Relaxed structures from a DFT study of H2S adsorbed on bare RuAl(110)

They can include metastable forms and reference structures, such as a clean host or a free molecule. Learned potentials proposed many of the starting structures, and made any amorphous part.

A slab (Al32H2Ru32S), relaxed in r2SCAN+rVV10 with the first 32 atoms held:
67
Lattice="11.9071 0 0 -5.9535 8.4196 0 0 0 23" pbc="T T F"
Al 1.488 0 5
Al 4.465 0 5
Al 7.442 0 5
Al 10.419 0 5
Ru 0 2.105 5
Ru 2.977 2.105 5
Ru 5.954 2.105 5
Ru 8.93 2.105 5
Al -1.488 4.21 5
Al 1.488 4.21 5
Al 4.465 4.21 5
Al 7.442 4.21 5
Ru -2.977 6.315 5
Ru 0 6.315 5
Ru 2.977 6.315 5
Ru 5.954 6.315 5
Ru 0 0 7.105
Ru 2.977 0 7.105
Ru 5.954 0 7.105
Ru 8.93 0 7.105
Al -1.488 2.105 7.105
Al 1.488 2.105 7.105
Al 4.465 2.105 7.105
Al 7.442 2.105 7.105
Ru -2.977 4.21 7.105
Ru 0 4.21 7.105
Ru 2.977 4.21 7.105
Ru 5.954 4.21 7.105
Al -4.465 6.315 7.105
Al -1.488 6.315 7.105
Al 1.488 6.315 7.105
Al 4.465 6.315 7.105
Al 1.511 0.004 9.191
Al 4.464 0.003 9.195
Al 7.419 0.005 9.189
Al 10.42 0.009 9.218
Ru 0.004 2.098 9.188
Ru 2.977 2.115 9.184
Ru 5.952 2.115 9.181
Ru 8.927 2.1 9.188
Al -1.487 4.213 9.183
Al 1.485 4.215 9.184
Al 4.465 4.215 9.192
Al 7.444 4.214 9.181
Ru -2.971 6.313 9.186
Ru -0.005 6.314 9.188
Ru 2.98 6.332 9.217
Ru 5.951 6.33 9.217
Al -1.487 2.143 11.243
Ru 2.976 0.005 11.329
Ru 5.956 0 11.327
Al 1.454 2.091 11.273
Al 4.469 2.073 11.28
Al 7.47 2.087 11.269
Ru 2.962 4.144 11.283
Ru 5.974 4.148 11.282
Ru -0.006 4.206 11.28
Ru 8.93 4.2 11.278
Al 4.464 6.178 11.31
Al -1.491 6.321 11.3
Al 1.474 6.269 11.258
Al 7.461 6.271 11.256
Ru 8.947 0.004 11.409
Ru 11.891 0.001 11.41
H -4.469 7.973 12.298
H 1.493 7.989 12.299
S 4.463 7.79 13.046

A slab (Al32H2Ru32S), relaxed in rev-vdW-DF2 with the first 32 atoms held:
67
Lattice="11.9714 0 0 -5.9857 8.465 0 0 0 23.1242" pbc="T T F"
Al 1.496 0 5.027
Al 4.489 0 5.027
Al 7.482 0 5.027
Al 10.475 0 5.027
Ru 0 2.116 5.027
Ru 2.993 2.116 5.027
Ru 5.986 2.116 5.027
Ru 8.978 2.116 5.027
Al -1.496 4.233 5.027
Al 1.496 4.233 5.027
Al 4.489 4.233 5.027
Al 7.482 4.233 5.027
Ru -2.993 6.349 5.027
Ru 0 6.349 5.027
Ru 2.993 6.349 5.027
Ru 5.986 6.349 5.027
Ru 0 0 7.143
Ru 2.993 0 7.143
Ru 5.986 0 7.143
Ru 8.978 0 7.143
Al -1.496 2.116 7.143
Al 1.496 2.116 7.143
Al 4.489 2.116 7.143
Al 7.482 2.116 7.143
Ru -2.993 4.233 7.143
Ru 0 4.233 7.143
Ru 2.993 4.233 7.143
Ru 5.986 4.233 7.143
Al -4.489 6.349 7.143
Al -1.496 6.349 7.143
Al 1.496 6.349 7.143
Al 4.489 6.349 7.143
Al 1.496 0.002 9.226
Al 7.482 0.002 9.224
Al 10.475 0.01 9.226
Ru 0.001 2.124 9.247
Ru 2.986 2.121 9.234
Ru 5.994 2.122 9.233
Ru 8.977 2.125 9.247
Al -1.496 4.234 9.236
Al 1.509 4.233 9.239
Al 7.47 4.236 9.24
Ru -2.994 6.344 9.247
Ru 0.002 6.344 9.247
Ru 2.985 6.346 9.233
Ru 5.993 6.347 9.234
Al -1.497 8.458 9.226
Al 4.489 4.234 9.291
Ru 0.013 0.035 11.323
Ru 8.964 0.036 11.319
Al 4.492 2.038 11.273
Ru 0.025 4.232 11.323
Ru 8.954 4.238 11.323
Al 4.487 6.434 11.275
Ru -3.005 8.436 11.323
Ru 0.014 8.435 11.319
Al -1.498 2.146 11.385
Al 1.528 2.127 11.387
Al 7.45 2.13 11.389
Al -1.494 6.324 11.384
Al 1.528 6.341 11.389
Al 7.451 6.344 11.388
Ru 3.03 4.235 11.461
Ru 5.948 4.236 11.461
S 4.489 4.233 13.284
H 4.486 3.243 14.241
H 4.492 5.221 14.244

A slab (Al32H2Ru32S), relaxed in vdW-DF2 with the first 32 atoms held:
67
Lattice="12.2309 0 0 -6.1155 8.6486 0 0 0 23.6256" pbc="T T F"
Al 1.528 0 5.136
Al 4.586 0 5.136
Al 7.644 0 5.136
Al 10.702 0 5.136
Ru 0 2.162 5.136
Ru 3.058 2.162 5.136
Ru 6.116 2.162 5.136
Ru 9.173 2.162 5.136
Al -1.529 4.324 5.136
Al 1.529 4.324 5.136
Al 4.586 4.324 5.136
Al 7.644 4.324 5.136
Ru -3.058 6.487 5.136
Ru 0 6.487 5.136
Ru 3.058 6.487 5.136
Ru 6.116 6.487 5.136
Ru 0 0 7.298
Ru 3.058 0 7.298
Ru 6.116 0 7.298
Ru 9.173 0 7.298
Al -1.528 2.162 7.298
Al 1.529 2.162 7.298
Al 4.586 2.162 7.298
Al 7.644 2.162 7.298
Ru -3.058 4.324 7.298
Ru 0 4.324 7.298
Ru 3.058 4.324 7.298
Ru 6.116 4.324 7.298
Al -4.586 6.487 7.298
Al -1.528 6.487 7.298
Al 1.529 6.487 7.298
Al 4.586 6.487 7.298
Al 1.529 0 9.421
Al 7.644 0 9.42
Al 10.702 0.009 9.427
Ru 0.001 2.17 9.444
Ru 3.051 2.168 9.43
Ru 6.124 2.169 9.43
Ru 9.172 2.171 9.443
Al -1.529 4.324 9.43
Ru -3.058 6.478 9.444
Ru 0.001 6.477 9.443
Ru 3.05 6.479 9.43
Ru 6.123 6.48 9.43
Al -1.529 8.639 9.427
Al 1.546 4.323 9.452
Al 4.587 4.324 9.49
Al 7.627 4.326 9.451
Al 4.59 2.054 11.502
Al 4.584 6.593 11.502
Ru 0.026 0.034 11.573
Ru 9.145 0.035 11.569
Al -1.532 2.171 11.627
Al 1.561 2.188 11.624
Al 7.612 2.191 11.626
Ru -3.06 4.327 11.575
Ru 0.002 4.32 11.575
Al -1.526 6.477 11.627
Al 1.561 6.456 11.626
Al 7.613 6.46 11.624
Ru -3.084 8.614 11.573
Ru 0.028 8.613 11.569
Ru 3.109 4.323 11.704
Ru 6.065 4.325 11.704
S 4.588 4.322 13.727
H 4.582 3.333 14.674
H 4.597 5.309 14.677

A slab (Al32H2Ru32S), relaxed in RPBE with the first 32 atoms held:
67
Lattice="12.0857 0 0 -6.0428 8.5458 0 0 0 23.345" pbc="T T F"
Al 1.51 0 5.075
Al 4.532 0 5.075
Al 7.554 0 5.075
Al 10.575 0 5.075
Ru 0 2.137 5.075
Ru 3.022 2.137 5.075
Ru 6.043 2.137 5.075
Ru 9.064 2.137 5.075
Al -1.51 4.273 5.075
Al 1.51 4.273 5.075
Al 4.532 4.273 5.075
Al 7.554 4.273 5.075
Ru -3.022 6.41 5.075
Ru 0 6.41 5.075
Ru 3.022 6.41 5.075
Ru 6.043 6.41 5.075
Ru 0 0 7.212
Ru 3.022 0 7.212
Ru 6.043 0 7.212
Ru 9.064 0 7.212
Al -1.51 2.137 7.212
Al 1.51 2.137 7.212
Al 4.532 2.137 7.212
Al 7.554 2.137 7.212
Ru -3.022 4.273 7.212
Ru 0 4.273 7.212
Ru 3.022 4.273 7.212
Ru 6.043 4.273 7.212
Al -4.532 6.41 7.212
Al -1.51 6.41 7.212
Al 1.51 6.41 7.212
Al 4.532 6.41 7.212
Al 1.511 0.001 9.321
Al 7.554 0.001 9.319
Al 10.575 0.01 9.322
Ru 0.001 2.144 9.329
Ru 3.016 2.14 9.318
Ru 6.049 2.14 9.317
Ru 9.062 2.144 9.328
Al -1.511 4.274 9.329
Al 1.523 4.273 9.336
Al 7.542 4.275 9.336
Ru -3.023 6.404 9.329
Ru 0.002 6.403 9.329
Ru 3.015 6.407 9.317
Ru 6.049 6.407 9.318
Al -1.511 8.537 9.322
Al 4.532 4.274 9.387
Ru 0.014 0.03 11.44
Ru 9.048 0.03 11.436
Al 4.535 2.06 11.369
Ru 0.018 4.271 11.441
Ru 9.047 4.277 11.441
Al 4.53 6.487 11.367
Ru -3.036 8.518 11.44
Ru 0.017 8.517 11.437
Al 1.538 2.15 11.469
Al -1.513 2.159 11.465
Al 7.527 2.152 11.47
Al -1.508 6.39 11.466
Al 1.539 6.395 11.471
Al 7.526 6.398 11.469
Ru 3.064 4.273 11.585
Ru 6 4.274 11.585
S 4.532 4.277 13.419
H 4.524 3.299 14.385
H 4.54 5.262 14.377

A slab (Al32H2Ru32S), relaxed in rev-vdW-DF2 with the first 32 atoms held:
67
Lattice="11.9714 0 0 -5.9857 8.465 0 0 0 23.1242" pbc="T T F"
Al 1.496 0 5.027
Al 4.489 0 5.027
Al 7.482 0 5.027
Al 10.475 0 5.027
Ru 0 2.116 5.027
Ru 2.993 2.116 5.027
Ru 5.986 2.116 5.027
Ru 8.978 2.116 5.027
Al -1.496 4.233 5.027
Al 1.496 4.233 5.027
Al 4.489 4.233 5.027
Al 7.482 4.233 5.027
Ru -2.993 6.349 5.027
Ru 0 6.349 5.027
Ru 2.993 6.349 5.027
Ru 5.986 6.349 5.027
Ru 0 0 7.143
Ru 2.993 0 7.143
Ru 5.986 0 7.143
Ru 8.978 0 7.143
Al -1.496 2.116 7.143
Al 1.496 2.116 7.143
Al 4.489 2.116 7.143
Al 7.482 2.116 7.143
Ru -2.993 4.233 7.143
Ru 0 4.233 7.143
Ru 2.993 4.233 7.143
Ru 5.986 4.233 7.143
Al -4.489 6.349 7.143
Al -1.496 6.349 7.143
Al 1.496 6.349 7.143
Al 4.489 6.349 7.143
Al 1.513 0.003 9.238
Al 4.489 0 9.241
Al 7.465 0.004 9.238
Ru 0.004 2.108 9.235
Ru 2.994 2.121 9.23
Ru 5.984 2.123 9.229
Ru 8.975 2.109 9.235
Al -1.495 4.234 9.223
Al 1.494 4.236 9.224
Al 4.488 4.236 9.232
Al 7.485 4.236 9.222
Ru -2.988 6.347 9.236
Ru -0.005 6.348 9.238
Al 10.476 0.009 9.266
Ru 2.998 6.367 9.266
Ru 5.981 6.366 9.267
Al -1.494 2.166 11.322
Ru -2.991 4.231 11.314
Ru -0.006 4.238 11.316
Ru 2.978 4.162 11.319
Ru 6.005 4.167 11.317
Al 1.492 6.298 11.34
Al 7.491 6.301 11.341
Ru 2.984 0.005 11.369
Ru 5.995 0 11.368
Al 1.458 2.109 11.354
Al 4.492 2.078 11.367
Al 7.515 2.105 11.351
Al 4.488 6.198 11.396
Al -1.5 6.362 11.392
Ru 8.999 0.021 11.454
Ru 11.953 0.016 11.456
H -4.501 8.046 12.362
H 1.509 8.052 12.359
S 4.486 7.829 13.109

A slab (Al32H2Ru32S), relaxed in vdW-DF2 with the first 32 atoms held:
67
Lattice="12.2309 0 0 -6.1155 8.6486 0 0 0 23.6256" pbc="T T F"
Al 1.528 0 5.136
Al 4.586 0 5.136
Al 7.644 0 5.136
Al 10.702 0 5.136
Ru 0 2.162 5.136
Ru 3.058 2.162 5.136
Ru 6.116 2.162 5.136
Ru 9.173 2.162 5.136
Al -1.529 4.324 5.136
Al 1.529 4.324 5.136
Al 4.586 4.324 5.136
Al 7.644 4.324 5.136
Ru -3.058 6.487 5.136
Ru 0 6.487 5.136
Ru 3.058 6.487 5.136
Ru 6.116 6.487 5.136
Ru 0 0 7.298
Ru 3.058 0 7.298
Ru 6.116 0 7.298
Ru 9.173 0 7.298
Al -1.528 2.162 7.298
Al 1.529 2.162 7.298
Al 4.586 2.162 7.298
Al 7.644 2.162 7.298
Ru -3.058 4.324 7.298
Ru 0 4.324 7.298
Ru 3.058 4.324 7.298
Ru 6.116 4.324 7.298
Al -4.586 6.487 7.298
Al -1.528 6.487 7.298
Al 1.529 6.487 7.298
Al 4.586 6.487 7.298
Al 1.54 0.005 9.44
Al 7.633 0.005 9.44
Ru 0.003 2.155 9.425
Ru 3.06 2.163 9.423
Ru 6.113 2.163 9.421
Ru 9.171 2.155 9.424
Al -1.528 4.33 9.42
Al 1.526 4.327 9.421
Al 4.587 4.324 9.431
Al 7.647 4.325 9.418
Ru -3.055 6.488 9.431
Ru -0.003 6.489 9.433
Al -1.529 8.646 9.444
Al 10.703 0.011 9.477
Ru 3.067 6.507 9.477
Ru 6.107 6.506 9.477
Al -1.527 2.225 11.543
Ru 3.046 0.01 11.618
Ru 6.127 0 11.618
Al 4.593 2.11 11.611
Al 7.69 2.148 11.585
Al 1.475 2.156 11.59
Ru 3.038 4.223 11.565
Ru 6.143 4.229 11.565
Ru -3.053 4.328 11.563
Ru -0.012 4.334 11.564
Al 4.588 6.271 11.649
Al 1.525 6.407 11.567
Al 7.654 6.416 11.568
Al -1.536 6.507 11.634
Ru -0.024 0.043 11.712
Ru 9.199 0.044 11.712
H -4.61 8.097 12.561
H 1.551 8.095 12.558
S 4.583 7.84 13.379

A slab (Al32H2Ru32S), relaxed in RPBE with the first 32 atoms held:
67
Lattice="12.0857 0 0 -6.0428 8.5458 0 0 0 23.345" pbc="T T F"
Al 1.51 0 5.075
Al 4.532 0 5.075
Al 7.554 0 5.075
Al 10.575 0 5.075
Ru 0 2.137 5.075
Ru 3.022 2.137 5.075
Ru 6.043 2.137 5.075
Ru 9.064 2.137 5.075
Al -1.51 4.273 5.075
Al 1.51 4.273 5.075
Al 4.532 4.273 5.075
Al 7.554 4.273 5.075
Ru -3.022 6.41 5.075
Ru 0 6.41 5.075
Ru 3.022 6.41 5.075
Ru 6.043 6.41 5.075
Ru 0 0 7.212
Ru 3.022 0 7.212
Ru 6.043 0 7.212
Ru 9.064 0 7.212
Al -1.51 2.137 7.212
Al 1.51 2.137 7.212
Al 4.532 2.137 7.212
Al 7.554 2.137 7.212
Ru -3.022 4.273 7.212
Ru 0 4.273 7.212
Ru 3.022 4.273 7.212
Ru 6.043 4.273 7.212
Al -4.532 6.41 7.212
Al -1.51 6.41 7.212
Al 1.51 6.41 7.212
Al 4.532 6.41 7.212
Al 1.529 0.003 9.331
Al 4.532 0.002 9.335
Al 7.535 0.004 9.331
Ru 0.004 2.128 9.318
Ru 3.022 2.144 9.314
Ru 6.042 2.145 9.312
Ru 9.061 2.129 9.318
Al -1.509 4.274 9.318
Al 1.508 4.277 9.319
Al 4.531 4.276 9.328
Al 7.556 4.276 9.317
Ru -3.017 6.407 9.318
Ru -0.005 6.408 9.32
Ru 3.027 6.427 9.349
Ru 6.038 6.426 9.35
Al 10.576 0.01 9.358
Al 1.474 2.125 11.439
Al 4.534 2.099 11.448
Al 7.585 2.121 11.435
Al -1.508 2.182 11.406
Ru 3.006 4.205 11.437
Ru 6.062 4.21 11.436
Ru -0.005 4.275 11.435
Ru 9.064 4.269 11.433
Al 1.503 6.364 11.425
Al 7.566 6.368 11.425
Ru 3.011 0.003 11.489
Al 4.531 6.266 11.483
Al -1.514 6.421 11.47
Ru 0.011 8.544 11.489
Ru 9.087 0.013 11.578
Ru 12.065 0.008 11.581
H -4.544 8.119 12.469
H 1.524 8.124 12.466
S 4.529 7.889 13.233
